Relaxed structures from a DFT study of Hf(MeCp)2Me(OMe) adsorbed on Mo(110), with half a layer of O in threefold hollows (2×1)

They can include metastable forms and reference structures, such as a clean host or a free molecule. Learned potentials proposed many of the starting structures, and made any amorphous part.

A slab (C14H20HfMo104O14), relaxed in r2SCAN+rVV10 with the first 52 atoms held:
153
Lattice="13.7045 0 0 -5.4097 13.2607 0 0 0 32" pbc="T T F"
Mo 2.164 0.51 5
Mo 9.016 0.51 5
Mo -0.361 1.53 5
Mo 6.492 1.53 5
Mo 3.967 2.55 5
Mo 10.819 2.55 5
Mo 1.443 3.57 5
Mo 8.295 3.57 5
Mo -1.082 4.59 5
Mo 5.77 4.59 5
Mo 3.246 5.61 5
Mo 10.098 5.61 5
Mo 0.721 6.63 5
Mo 7.574 6.63 5
Mo -1.803 7.65 5
Mo 5.049 7.65 5
Mo 2.525 8.671 5
Mo 9.377 8.671 5
Mo 0 9.691 5
Mo 6.852 9.691 5
Mo -2.525 10.711 5
Mo 4.328 10.711 5
Mo 1.803 11.731 5
Mo 8.655 11.731 5
Mo -0.721 12.751 5
Mo 6.131 12.751 5
Mo 0 0 7.223
Mo 6.852 0 7.223
Mo 4.328 1.02 7.223
Mo 11.18 1.02 7.223
Mo 1.803 2.04 7.223
Mo 8.655 2.04 7.223
Mo -0.721 3.06 7.223
Mo 6.131 3.06 7.223
Mo 3.606 4.08 7.223
Mo 10.459 4.08 7.223
Mo 1.082 5.1 7.223
Mo 7.934 5.1 7.223
Mo -1.443 6.12 7.223
Mo 5.41 6.12 7.223
Mo 2.885 7.14 7.223
Mo 9.737 7.14 7.223
Mo 0.361 8.161 7.223
Mo 7.213 8.161 7.223
Mo -2.164 9.181 7.223
Mo 4.688 9.181 7.223
Mo 2.164 10.201 7.223
Mo 9.016 10.201 7.223
Mo -0.361 11.221 7.223
Mo 6.492 11.221 7.223
Mo -2.885 12.241 7.223
Mo 3.967 12.241 7.223
Mo 2.194 0.5 9.414
Mo -0.335 1.528 9.409
Mo 5.794 4.593 9.426
Mo 3.246 5.604 9.447
Mo 0.745 6.623 9.438
Mo -1.783 7.655 9.418
Mo 9.393 8.681 9.424
Mo 6.871 9.696 9.43
Mo 4.357 10.708 9.426
Mo 1.826 11.734 9.426
Mo -0.697 12.752 9.426
Mo 9.026 0.505 9.485
Mo 6.518 1.531 9.489
Mo 3.978 2.55 9.477
Mo 10.829 2.562 9.462
Mo 1.453 3.567 9.476
Mo 8.333 3.576 9.458
Mo -1.07 4.587 9.502
Mo 10.115 5.621 9.482
Mo 7.587 6.633 9.48
Mo 5.061 7.644 9.48
Mo 2.533 8.669 9.476
Mo 0.014 9.689 9.477
Mo -2.514 10.708 9.477
Mo 8.665 11.731 9.482
Mo 6.141 12.755 9.483
Mo 0.127 0.018 11.615
Mo 11.343 1.042 11.622
Mo 1.781 2.025 11.644
Mo 6.268 3.093 11.629
Mo 3.742 4.108 11.618
Mo -1.281 6.136 11.607
Mo 9.879 7.162 11.601
Mo 7.345 8.189 11.635
Mo 4.825 9.213 11.629
Mo 2.297 10.236 11.617
Mo -0.228 11.252 11.63
Mo -2.74 12.266 11.626
Mo 6.823 0.014 11.686
Mo 4.301 1.024 11.688
Mo 8.769 2.132 11.741
Mo -0.741 3.09 11.663
Mo 7.909 5.134 11.689
Mo 5.368 6.121 11.69
Mo 2.855 7.168 11.666
Mo 0.323 8.182 11.669
Mo -2.208 9.204 11.672
Mo 8.972 10.208 11.694
Mo 6.45 11.226 11.697
Mo 3.928 12.262 11.681
Mo 10.463 4.059 11.808
Mo 1.181 5.213 11.802
O 8.438 0.396 12.835
O 5.946 1.488 12.819
O 3.411 2.492 12.802
O 0.912 3.392 12.782
O 9.52 5.614 12.84
O 7.015 6.579 12.815
O 4.501 7.597 12.809
O 1.963 8.627 12.807
O -0.562 9.634 12.811
O -3.072 10.661 12.809
O 8.113 11.687 12.812
O 5.575 12.691 12.815
O -1.579 4.542 13.116
C 9.69 2.714 13.714
H -1.838 7.716 13.985
H 10.248 1.859 14.105
H 8.677 2.689 14.145
H 10.141 3.63 14.107
O 1.007 5.617 14.101
H 12.953 1.815 14.212
H 2.791 6.64 14.381
H 2.87 4.879 14.657
C 2.251 5.777 14.778
H 0.919 8.228 14.827
H 1.689 2.685 14.913
H 10.058 5.971 14.897
C -1.766 7.16 14.907
Hf -0.694 4.854 14.989
C -0.505 2.37 15.108
C 10.967 6.254 15.406
C 0.781 2.816 15.482
H 2.084 5.951 15.844
C 0.41 8.251 15.791
C -0.726 7.291 15.857
H 0.03 9.267 15.917
H 11.229 2.555 16.143
C 12.29 2.757 16.123
H 1.139 8.064 16.581
C 0.685 3.47 16.735
C -2.292 5.799 16.657
C -1.034 6.411 16.922
H 2.751 3.982 17.014
C -0.673 3.422 17.124
H 10.888 5.108 17.297
C 1.82 3.956 17.577
H -0.438 6.284 17.815
H -1.067 3.823 18.045
H 1.641 4.952 17.991
H 1.965 3.28 18.423

A slab (C14H20HfMo104O14), relaxed in r2SCAN+rVV10 with the first 52 atoms held:
153
Lattice="13.7045 0 0 -5.4097 13.2607 0 0 0 32" pbc="T T F"
Mo 2.164 0.51 5
Mo 9.016 0.51 5
Mo -0.361 1.53 5
Mo 6.492 1.53 5
Mo 3.967 2.55 5
Mo 10.819 2.55 5
Mo 1.443 3.57 5
Mo 8.295 3.57 5
Mo -1.082 4.59 5
Mo 5.77 4.59 5
Mo 3.246 5.61 5
Mo 10.098 5.61 5
Mo 0.721 6.63 5
Mo 7.574 6.63 5
Mo -1.803 7.65 5
Mo 5.049 7.65 5
Mo 2.525 8.671 5
Mo 9.377 8.671 5
Mo 0 9.691 5
Mo 6.852 9.691 5
Mo -2.525 10.711 5
Mo 4.328 10.711 5
Mo 1.803 11.731 5
Mo 8.655 11.731 5
Mo -0.721 12.751 5
Mo 6.131 12.751 5
Mo 0 0 7.223
Mo 6.852 0 7.223
Mo 4.328 1.02 7.223
Mo 11.18 1.02 7.223
Mo 1.803 2.04 7.223
Mo 8.655 2.04 7.223
Mo -0.721 3.06 7.223
Mo 6.131 3.06 7.223
Mo 3.606 4.08 7.223
Mo 10.459 4.08 7.223
Mo 1.082 5.1 7.223
Mo 7.934 5.1 7.223
Mo -1.443 6.12 7.223
Mo 5.41 6.12 7.223
Mo 2.885 7.14 7.223
Mo 9.737 7.14 7.223
Mo 0.361 8.161 7.223
Mo 7.213 8.161 7.223
Mo -2.164 9.181 7.223
Mo 4.688 9.181 7.223
Mo 2.164 10.201 7.223
Mo 9.016 10.201 7.223
Mo -0.361 11.221 7.223
Mo 6.492 11.221 7.223
Mo -2.885 12.241 7.223
Mo 3.967 12.241 7.223
Mo 2.183 0.51 9.43
Mo 8.329 3.57 9.438
Mo 5.794 4.598 9.422
Mo 3.27 5.613 9.428
Mo 0.74 6.637 9.414
Mo -1.783 7.651 9.436
Mo 9.403 8.671 9.423
Mo 6.878 9.691 9.426
Mo 4.347 10.714 9.424
Mo 1.819 11.734 9.423
Mo -0.701 12.754 9.433
Mo 9.034 0.51 9.486
Mo -0.345 1.532 9.455
Mo 6.502 1.531 9.482
Mo 3.981 2.55 9.477
Mo 10.86 2.555 9.46
Mo 1.445 3.569 9.48
Mo -1.08 4.602 9.485
Mo 10.121 5.606 9.494
Mo 7.59 6.627 9.478
Mo 5.062 7.653 9.477
Mo 2.534 8.671 9.474
Mo 0.006 9.69 9.479
Mo -2.517 10.711 9.487
Mo 8.667 11.725 9.483
Mo 6.149 12.751 9.506
Mo 8.83 2.055 11.632
Mo 6.254 3.095 11.628
Mo 3.776 4.111 11.629
Mo 1.203 5.125 11.61
Mo -1.267 6.11 11.634
Mo 9.865 7.179 11.627
Mo 7.347 8.193 11.614
Mo 4.813 9.2 11.622
Mo 2.281 10.221 11.627
Mo -0.22 11.248 11.627
Mo -2.772 12.28 11.639
Mo 6.818 0.005 11.694
Mo 0.144 0.075 11.675
Mo 4.303 1.021 11.695
Mo 11.285 1.063 11.711
Mo 1.816 2.065 11.666
Mo 10.453 4.096 11.737
Mo 7.899 5.102 11.683
Mo 5.375 6.128 11.686
Mo 2.85 7.143 11.675
Mo 0.308 8.153 11.674
Mo -2.214 9.195 11.695
Mo 8.974 10.219 11.684
Mo 6.452 11.223 11.683
Mo 3.921 12.237 11.679
Mo -0.746 3.077 11.776
O 8.462 0.455 12.818
O 5.968 1.493 12.811
O 3.444 2.493 12.815
O 0.962 3.52 12.809
O 9.536 5.564 12.802
O 7.029 6.582 12.8
O 4.501 7.596 12.806
O 1.957 8.597 12.804
O -0.556 9.632 12.804
O -3.071 10.668 12.819
O 8.095 11.633 12.818
O 5.519 12.603 12.833
O -1.715 4.572 13.133
C 12.662 1.381 13.519
H 13.425 0.626 13.805
H -0.668 2.316 13.957
H 0.779 6.36 14.022
H 11.774 1.101 14.097
H 7.75 4.127 14.303
H 9.908 2.57 14.385
H 9.158 7.726 14.432
H 1.013 3.838 14.933
H 8.029 5.753 14.925
H -0.722 8.578 14.936
C 0.426 5.992 14.977
O 10.894 6.782 14.996
C 8.025 4.698 15.195
Hf -1.932 5.091 15.232
C 9.933 7.767 15.212
H -3.318 8.763 15.186
C 10.11 3.148 15.279
C 0.565 4.659 15.468
C 9.323 4.221 15.745
H 7.234 4.541 15.933
C -0.394 8.259 15.924
C -0.151 6.793 15.984
H 0.533 8.797 16.144
H 11.891 2.115 16.164
C 11.154 2.903 16.214
H 9.437 7.629 16.181
H -1.142 8.566 16.656
C 0.049 4.635 16.767
C 9.914 4.674 16.952
C -0.443 5.935 17.072
C 11.003 3.836 17.263
H 0.018 3.77 17.41
H 9.551 5.493 17.557
H -0.906 6.243 17.999
H 11.609 3.903 18.151

The free adsorbate (C14H20HfO), relaxed in r2SCAN+rVV10:
36
C14H20HfO
Hf 0.095 -0.329 0.029
C 2.117 -0.42 1.501
C 2.591 0.103 0.27
C 3.123 1.478 0.041
C 2.456 -0.919 -0.693
C 1.937 -2.078 -0.059
C 1.743 -1.773 1.3
H 2.075 0.12 2.437
H 2.921 1.815 -0.976
H 4.205 1.504 0.196
H 2.666 2.192 0.725
H 2.706 -0.832 -1.739
H 1.716 -3.018 -0.542
H 1.351 -2.439 2.053
C -2.021 -0.066 1.386
C -2.463 -0.278 0.06
C -3.182 0.705 -0.808
C -2.069 -1.59 -0.303
C -1.394 -2.181 0.787
C -1.352 -1.227 1.835
H -2.146 0.847 1.951
H -3.739 0.192 -1.593
H -2.495 1.4 -1.297
H -3.888 1.297 -0.224
H -2.253 -2.052 -1.261
H -0.982 -3.178 0.816
H -0.914 -1.369 2.811
C -0.076 -0.486 -2.216
H -1.049 -0.142 -2.577
H 0.683 0.152 -2.681
H 0.075 -1.497 -2.607
C -0.507 2.85 0.283
O 0.063 1.601 0.086
H 0.11 3.457 0.956
H -1.512 2.777 0.719
H -0.593 3.385 -0.67

A slab (C14H20HfMo104O14), relaxed in rev-vdW-DF2 with the first 52 atoms held:
153
Lattice="13.7223 0 0 -5.4167 13.278 0 0 0 32.0416" pbc="T T F"
Mo 2.167 0.511 5.007
Mo 9.028 0.511 5.007
Mo -0.361 1.532 5.007
Mo 6.5 1.532 5.007
Mo 3.972 2.553 5.007
Mo 10.833 2.553 5.007
Mo 1.445 3.575 5.007
Mo 8.306 3.575 5.007
Mo -1.083 4.596 5.007
Mo 5.778 4.596 5.007
Mo 3.25 5.617 5.007
Mo 10.111 5.617 5.007
Mo 0.722 6.639 5.007
Mo 7.584 6.639 5.007
Mo -1.805 7.66 5.007
Mo 5.056 7.66 5.007
Mo 2.528 8.682 5.007
Mo 9.389 8.682 5.007
Mo 0 9.704 5.007
Mo 6.861 9.704 5.007
Mo -2.528 10.725 5.007
Mo 4.334 10.725 5.007
Mo 1.805 11.746 5.007
Mo 8.666 11.746 5.007
Mo -0.722 12.768 5.007
Mo 6.139 12.768 5.007
Mo 0 0 7.232
Mo 6.861 0 7.232
Mo 4.334 1.021 7.232
Mo 11.195 1.021 7.232
Mo 1.805 2.043 7.232
Mo 8.666 2.043 7.232
Mo -0.722 3.064 7.232
Mo 6.139 3.064 7.232
Mo 3.611 4.085 7.232
Mo 10.473 4.085 7.232
Mo 1.083 5.107 7.232
Mo 7.944 5.107 7.232
Mo -1.445 6.128 7.232
Mo 5.417 6.128 7.232
Mo 2.889 7.149 7.232
Mo 9.75 7.149 7.232
Mo 0.361 8.172 7.232
Mo 7.222 8.172 7.232
Mo -2.167 9.193 7.232
Mo 4.694 9.193 7.232
Mo 2.167 10.214 7.232
Mo 9.028 10.214 7.232
Mo -0.362 11.236 7.232
Mo 6.5 11.236 7.232
Mo -2.889 12.257 7.232
Mo 3.972 12.257 7.232
Mo 2.193 0.516 9.441
Mo -0.336 1.541 9.441
Mo 10.858 2.561 9.447
Mo 8.339 3.571 9.44
Mo 5.803 4.597 9.439
Mo 3.274 5.622 9.438
Mo 0.748 6.643 9.445
Mo -1.772 7.667 9.43
Mo 4.358 10.725 9.441
Mo 1.832 11.751 9.442
Mo -0.696 12.77 9.443
Mo 9.043 0.508 9.499
Mo 6.513 1.532 9.496
Mo 3.986 2.553 9.495
Mo 1.457 3.577 9.495
Mo -1.069 4.599 9.502
Mo 10.126 5.619 9.492
Mo 7.594 6.627 9.497
Mo 5.084 7.659 9.502
Mo 2.54 8.683 9.498
Mo 9.397 8.686 9.461
Mo 0.015 9.705 9.494
Mo 6.892 9.703 9.454
Mo -2.523 10.726 9.495
Mo 8.678 11.755 9.487
Mo 6.151 12.77 9.493
Mo 0.153 0.023 11.636
Mo 6.284 3.083 11.641
Mo 3.754 4.11 11.645
Mo 1.238 5.132 11.649
Mo 9.929 7.15 11.611
Mo 4.853 9.212 11.643
Mo 2.307 10.242 11.649
Mo -2.744 12.275 11.646
Mo 6.837 0.007 11.707
Mo 4.308 1.027 11.707
Mo 11.339 1.048 11.653
Mo 1.783 2.053 11.706
Mo 8.808 2.07 11.653
Mo -0.75 3.074 11.713
Mo 10.448 4.093 11.714
Mo 7.917 5.123 11.698
Mo 5.396 6.135 11.697
Mo -1.305 6.155 11.656
Mo 2.869 7.158 11.709
Mo 0.343 8.18 11.708
Mo 7.325 8.237 11.744
Mo -2.176 9.205 11.686
Mo 9.014 10.197 11.736
Mo -0.213 11.26 11.65
Mo 6.48 11.27 11.688
Mo 3.944 12.263 11.709
O 8.486 0.452 12.843
O 5.957 1.472 12.839
O 3.432 2.494 12.84
O 0.902 3.515 12.841
O -1.622 4.547 12.85
O 1.995 8.632 12.845
O -0.544 9.637 12.846
O 8.102 11.721 12.85
O 5.588 12.71 12.849
O 9.554 5.561 12.85
O 6.998 6.506 12.881
O 4.503 7.593 12.857
O -3.051 10.673 12.857
C 8.175 8.905 13.815
H 8.919 9.704 13.988
H 8.492 7.881 14.079
H 7.142 9.187 14.074
H -2.631 8.837 14.598
H 5.424 10.334 14.703
H 5.986 7.186 14.973
H 4.02 9.358 15.157
H 7.322 12.445 15.202
H -2.666 11.409 15.538
H 10.196 6.47 15.553
C -2.966 8.645 15.616
C 4.898 9.883 15.565
C 6.196 7.645 15.938
C 10.293 7.392 16.126
H 4.546 10.716 16.191
O 8.18 10.897 16.247
C 7.58 12.167 16.237
Hf 8.323 8.987 16.286
C 5.755 8.939 16.353
C -2.499 11.017 16.551
H 8.276 12.92 16.643
C -2.958 9.598 16.66
H -1.419 11.082 16.76
H 6.658 12.171 16.845
H 7.38 6.062 16.978
C 6.932 7.053 16.994
H -3.023 11.665 17.267
C 10.01 7.572 17.496
C 6.242 9.138 17.671
C -3.472 8.943 17.82
C 6.975 7.985 18.07
H 9.647 6.811 18.18
H 6.089 10.034 18.269
H -3.589 9.399 18.802
H 7.439 7.83 19.041

A slab (C14H20HfMo104O14), relaxed in vdW-DF2 with the first 52 atoms held:
153
Lattice="14.0718 0 0 -5.5546 13.6161 0 0 0 32.8576" pbc="T T F"
Mo 2.222 0.524 5.134
Mo 9.258 0.524 5.134
Mo -0.371 1.571 5.134
Mo 6.666 1.571 5.134
Mo 4.073 2.618 5.134
Mo 11.109 2.618 5.134
Mo 1.482 3.666 5.134
Mo 8.517 3.666 5.134
Mo -1.111 4.713 5.134
Mo 5.925 4.713 5.134
Mo 3.333 5.76 5.134
Mo 10.369 5.76 5.134
Mo 0.74 6.808 5.134
Mo 7.777 6.808 5.134
Mo -1.851 7.855 5.134
Mo 5.184 7.855 5.134
Mo 2.593 8.903 5.134
Mo 9.628 8.903 5.134
Mo 0 9.951 5.134
Mo 7.036 9.951 5.134
Mo -2.593 10.998 5.134
Mo 4.444 10.998 5.134
Mo 1.851 12.045 5.134
Mo 8.887 12.045 5.134
Mo -0.74 13.093 5.134
Mo 6.295 13.093 5.134
Mo 0 0 7.417
Mo 7.036 0 7.417
Mo 4.444 1.047 7.417
Mo 11.48 1.047 7.417
Mo 1.851 2.095 7.417
Mo 8.887 2.095 7.417
Mo -0.74 3.142 7.417
Mo 6.295 3.142 7.417
Mo 3.703 4.189 7.417
Mo 10.739 4.189 7.417
Mo 1.111 5.237 7.417
Mo 8.147 5.237 7.417
Mo -1.482 6.284 7.417
Mo 5.555 6.284 7.417
Mo 2.962 7.331 7.417
Mo 9.998 7.331 7.417
Mo 0.371 8.38 7.417
Mo 7.406 8.38 7.417
Mo -2.222 9.427 7.417
Mo 4.814 9.427 7.417
Mo 2.222 10.474 7.417
Mo 9.258 10.474 7.417
Mo -0.371 11.522 7.417
Mo 6.666 11.522 7.417
Mo -2.962 12.569 7.417
Mo 4.073 12.569 7.417
Mo 2.248 0.528 9.684
Mo 9.268 0.519 9.742
Mo -0.343 1.578 9.681
Mo 6.675 1.569 9.739
Mo 4.083 2.617 9.739
Mo 11.136 2.623 9.687
Mo 1.491 3.666 9.739
Mo 8.549 3.665 9.678
Mo -1.1 4.713 9.743
Mo 5.949 4.715 9.682
Mo 3.357 5.768 9.68
Mo 10.381 5.759 9.736
Mo 0.766 6.813 9.686
Mo 7.785 6.802 9.744
Mo -1.821 7.861 9.677
Mo 5.208 7.854 9.747
Mo 2.603 8.902 9.743
Mo 9.644 8.904 9.694
Mo 0.012 9.949 9.741
Mo 7.065 9.949 9.692
Mo -2.587 10.995 9.739
Mo 4.469 10.999 9.682
Mo 1.877 12.049 9.684
Mo 8.896 12.043 9.736
Mo -0.714 13.096 9.683
Mo 6.304 13.089 9.737
Mo 0.152 0.055 11.94
Mo 11.637 1.09 11.947
Mo 9.036 2.135 11.949
Mo 6.453 3.171 11.937
Mo 3.85 4.231 11.948
Mo 1.272 5.277 11.947
Mo 10.17 7.356 11.923
Mo 4.971 9.466 11.941
Mo -0.217 11.562 11.95
Mo -2.801 12.612 11.943
Mo 6.986 -0.001 12.013
Mo 4.392 1.048 12.015
Mo 1.803 2.102 12.012
Mo -0.792 3.147 12.016
Mo 10.688 4.186 12.016
Mo 8.094 5.235 12.001
Mo -1.333 6.326 11.952
Mo 5.5 6.277 12.002
Mo 2.914 7.334 12.014
Mo 0.324 8.38 12.015
Mo 7.54 8.444 12.011
Mo -2.264 9.428 12.002
Mo 2.373 10.514 11.951
Mo 9.218 10.476 12.011
Mo 6.618 11.541 11.995
Mo 4.02 12.569 12.014
O 8.697 0.476 13.138
O 6.102 1.518 13.136
O 3.515 2.571 13.137
O 0.917 3.618 13.137
O -1.672 4.672 13.14
O 9.797 5.709 13.134
O 7.183 6.689 13.149
O 4.617 7.797 13.141
O 2.034 8.859 13.143
O -0.564 9.898 13.14
O -3.146 10.95 13.136
O 8.316 12.029 13.125
O 5.726 13.044 13.139
H 7.284 9.245 14.377
H 8.973 9.945 14.447
H 8.725 8.146 14.633
C 8.306 9.141 14.753
H 5.134 10.195 15.139
H 3.871 9.037 15.536
H -3.503 12.033 15.521
H 6.559 12.848 15.526
H 6.265 7.27 15.691
H -3.007 9.295 15.654
C 4.6 9.723 15.974
H 4.059 10.512 16.499
C 6.274 7.805 16.63
C -3.353 12.074 16.602
C 6.726 12.64 16.586
C -3.391 9.457 16.651
O 7.521 11.467 16.723
H -2.321 12.392 16.781
C 5.535 8.996 16.912
Hf 8.091 9.636 17.047
H -4.015 12.841 17.01
H 7.241 13.492 17.042
H 5.756 12.508 17.078
C -3.614 10.732 17.242
H 10.432 7.377 17.44
C 10.352 8.442 17.598
C 7.006 7.435 17.793
H 7.639 6.567 17.896
C 5.826 9.358 18.257
C -4.109 10.498 18.56
C 6.734 8.403 18.805
C 9.917 9.086 18.785
H 5.424 10.217 18.774
H -4.374 11.263 19.275
H 9.617 8.601 19.699
H 7.101 8.389 19.818

A slab (C14H20HfMo104O14), relaxed in rev-vdW-DF2 with the first 52 atoms held:
153
Lattice="13.7223 0 0 -5.4167 13.278 0 0 0 32.0416" pbc="T T F"
Mo 2.167 0.511 5.007
Mo 9.028 0.511 5.007
Mo -0.361 1.532 5.007
Mo 6.5 1.532 5.007
Mo 3.972 2.553 5.007
Mo 10.833 2.553 5.007
Mo 1.445 3.575 5.007
Mo 8.306 3.575 5.007
Mo -1.083 4.596 5.007
Mo 5.778 4.596 5.007
Mo 3.25 5.617 5.007
Mo 10.111 5.617 5.007
Mo 0.722 6.639 5.007
Mo 7.584 6.639 5.007
Mo -1.805 7.66 5.007
Mo 5.056 7.66 5.007
Mo 2.528 8.682 5.007
Mo 9.389 8.682 5.007
Mo 0 9.704 5.007
Mo 6.861 9.704 5.007
Mo -2.528 10.725 5.007
Mo 4.334 10.725 5.007
Mo 1.805 11.746 5.007
Mo 8.666 11.746 5.007
Mo -0.722 12.768 5.007
Mo 6.139 12.768 5.007
Mo 0 0 7.232
Mo 6.861 0 7.232
Mo 4.334 1.021 7.232
Mo 11.195 1.021 7.232
Mo 1.805 2.043 7.232
Mo 8.666 2.043 7.232
Mo -0.722 3.064 7.232
Mo 6.139 3.064 7.232
Mo 3.611 4.085 7.232
Mo 10.473 4.085 7.232
Mo 1.083 5.107 7.232
Mo 7.944 5.107 7.232
Mo -1.445 6.128 7.232
Mo 5.417 6.128 7.232
Mo 2.889 7.149 7.232
Mo 9.75 7.149 7.232
Mo 0.361 8.172 7.232
Mo 7.222 8.172 7.232
Mo -2.167 9.193 7.232
Mo 4.694 9.193 7.232
Mo 2.167 10.214 7.232
Mo 9.028 10.214 7.232
Mo -0.362 11.236 7.232
Mo 6.5 11.236 7.232
Mo -2.889 12.257 7.232
Mo 3.972 12.257 7.232
Mo 2.2 0.502 9.425
Mo -0.333 1.531 9.421
Mo 5.805 4.599 9.437
Mo -1.783 7.666 9.431
Mo 9.408 8.694 9.435
Mo 6.883 9.708 9.442
Mo 4.366 10.723 9.438
Mo 1.831 11.75 9.437
Mo -0.695 12.77 9.437
Mo 9.039 0.507 9.496
Mo 6.529 1.534 9.502
Mo 3.984 2.554 9.488
Mo 10.844 2.567 9.475
Mo 1.454 3.577 9.491
Mo 8.347 3.582 9.469
Mo -1.073 4.594 9.508
Mo 3.252 5.611 9.46
Mo 10.131 5.627 9.496
Mo 0.748 6.63 9.452
Mo 7.599 6.643 9.492
Mo 5.069 7.654 9.493
Mo 2.537 8.682 9.488
Mo 0.015 9.702 9.489
Mo -2.516 10.723 9.489
Mo 8.677 11.748 9.494
Mo 6.15 12.772 9.494
Mo 0.14 0.011 11.631
Mo 11.367 1.037 11.63
Mo 6.286 3.093 11.645
Mo 3.755 4.111 11.631
Mo -1.27 6.136 11.628
Mo 9.901 7.173 11.616
Mo 4.84 9.224 11.645
Mo 2.311 10.247 11.632
Mo -0.218 11.265 11.644
Mo -2.736 12.28 11.642
Mo 6.842 0.017 11.697
Mo 4.317 1.027 11.697
Mo 1.791 2.029 11.654
Mo -0.733 3.102 11.671
Mo 7.932 5.144 11.699
Mo 5.387 6.131 11.699
Mo 2.869 7.182 11.677
Mo 0.337 8.196 11.682
Mo 7.364 8.199 11.651
Mo -2.2 9.22 11.684
Mo 8.995 10.225 11.705
Mo 6.469 11.244 11.708
Mo 3.944 12.282 11.691
Mo 8.785 2.132 11.754
Mo 10.484 4.066 11.83
Mo 1.191 5.22 11.834
O 5.951 1.482 12.845
O 3.415 2.488 12.825
O 0.914 3.391 12.808
O 7.026 6.583 12.839
O 4.509 7.603 12.834
O 1.969 8.635 12.833
O -0.558 9.646 12.835
O -3.075 10.671 12.836
O 8.122 11.695 12.84
O 5.583 12.705 12.839
O 8.451 0.395 12.858
O 9.536 5.624 12.864
O -1.584 4.546 13.141
C 9.677 2.744 13.738
H -1.704 7.797 14.02
H 10.223 1.878 14.141
H 8.647 2.736 14.148
H 10.132 3.665 14.139
O 1.069 5.607 14.143
H 12.945 1.816 14.228
H 2.904 6.566 14.407
H 2.922 4.789 14.672
C 2.333 5.715 14.808
H 10.129 6.085 14.879
C -1.666 7.219 14.939
H 1.033 8.253 14.91
H 1.683 2.642 14.966
Hf -0.667 4.872 15.017
C -0.531 2.372 15.133
C 11.043 6.337 15.411
C 0.763 2.796 15.525
H 2.183 5.888 15.885
C -0.637 7.306 15.914
C 0.529 8.239 15.886
H 11.2 2.595 16.145
C 12.271 2.782 16.138
H 0.176 9.266 16.072
C -2.271 5.851 16.669
H 1.265 7.993 16.665
C 0.661 3.457 16.78
C -0.996 6.422 16.966
H 2.747 3.91 17.097
C -0.708 3.437 17.151
H 10.886 5.169 17.297
C 1.797 3.916 17.644
H -0.419 6.268 17.877
H -1.11 3.841 18.076
H 1.64 4.927 18.053
H 1.907 3.236 18.504
